Relaxed crystal structures

Th7Ni3 (P63mc), relaxed in PBE:
{"group": "P6_3mc", "cell": {"a": 9.844, "c": 6.222}, "sites": [["Th", "2b", "1/3", "2/3", 0.034], ["Th", "6c", 0.1271, 0.8729, 0.203], ["Th", "6c", 0.5445, 0.4555, 0.0034], ["Ni", "6c", 0.8136, 0.1864, 0.2707]]}

ThNi5 (P6/mmm), relaxed in PBE:
{"group": "P6/mmm", "cell": {"a": 4.944, "c": 3.998}, "sites": [["Th", "1a", 0, 0, 0], ["Ni", "2c", "1/3", "2/3", 0], ["Ni", "3g", 0.5, 0, 0.5]]}

ThNi (Pnma), relaxed in PBE:
{"group": "Pnma", "cell": {"a": 7.069, "b": 4.325, "c": 5.649}, "sites": [["Th", "4c", 0.1815, 0.25, 0.1391], ["Ni", "4c", 0.0423, 0.25, 0.6364]]}

ThNi (Cmcm), relaxed in PBE:
{"group": "Cmcm", "cell": {"a": 3.697, "b": 10.934, "c": 4.291}, "sites": [["Th", "4c", 0, 0.1377, 0.25], ["Ni", "4c", 0, 0.4233, 0.25]]}

Th3Ni4 (Immm), relaxed in PBE:
{"group": "Immm", "cell": {"a": 3.79, "b": 18.646, "c": 4.035}, "sites": [["Th", "2a", 0, 0, 0], ["Th", "4h", 0, 0.1774, 0.5], ["Ni", "4g", 0, 0.4355, 0], ["Ni", "4h", 0, 0.3464, 0.5]]}

Th2ZrNi4 (Immm), relaxed in PBE:
{"group": "Immm", "cell": {"a": 3.651, "b": 18.262, "c": 4}, "sites": [["Zr", "2a", 0, 0, 0], ["Th", "4h", 0, 0.1737, 0.5], ["Ni", "4g", 0, 0.4376, 0], ["Ni", "4h", 0, 0.3538, 0.5]]}

ThNi2 (I4/mmm), relaxed in PBE:
{"group": "I4/mmm", "cell": {"a": 3.947, "c": 13.82}, "sites": [["Th", "4e", 0, 0, 0.1517], ["Ni", "4e", 0, 0, 0.3799], ["Ni", "4c", 0, 0.5, 0]]}

ThNi2 (P4/nmm), relaxed in PBE:
{"group": "P4/nmm", "origin": 2, "cell": {"a": 3.939, "c": 6.974}, "sites": [["Th", "2c", 0.25, 0.25, 0.3025], ["Ni", "2c", 0.25, 0.25, 0.7603], ["Ni", "2a", 0.75, 0.25, 0]]}

ThNi (I41/amd), relaxed in PBE:
{"group": "I4_1/amd", "origin": 2, "cell": {"a": 3.963, "c": 21.999}, "sites": [["Th", "8e", 0, 0.25, 0.18], ["Ni", "8e", 0, 0.25, 0.0385]]}

Th2Ni (I4/mcm), relaxed in PBE:
{"group": "I4/mcm", "cell": {"a": 7.088, "c": 5.908}, "sites": [["Th", "8h", 0.1677, 0.6677, 0], ["Ni", "4a", 0, 0, 0.25]]}

ThNi (P21/m), relaxed in PBE:
{"group": "P2_1/m", "cell": {"a": 10.655, "b": 4.294, "c": 5.698, "beta": 95.78}, "sites": [["Th", "2e", 0.1214, 0.25, 0.3805], ["Th", "2e", 0.4537, 0.25, 0.2408], ["Th", "2e", 0.7869, 0.25, 0.1016], ["Ni", "2e", 0.0285, 0.25, 0.8681], ["Ni", "2e", 0.3607, 0.25, 0.7079], ["Ni", "2e", 0.6917, 0.25, 0.5754]]}

Th2Ni3 (Cmcm), relaxed in PBE:
{"group": "Cmcm", "cell": {"a": 3.8, "b": 26.031, "c": 4.003}, "sites": [["Th", "4c", 0, 0.4311, 0.25], ["Th", "4c", 0, 0.6977, 0.25], ["Ni", "4c", 0, 0.0256, 0.25], ["Ni", "4c", 0, 0.1175, 0.25], ["Ni", "4c", 0, 0.8179, 0.25]]}
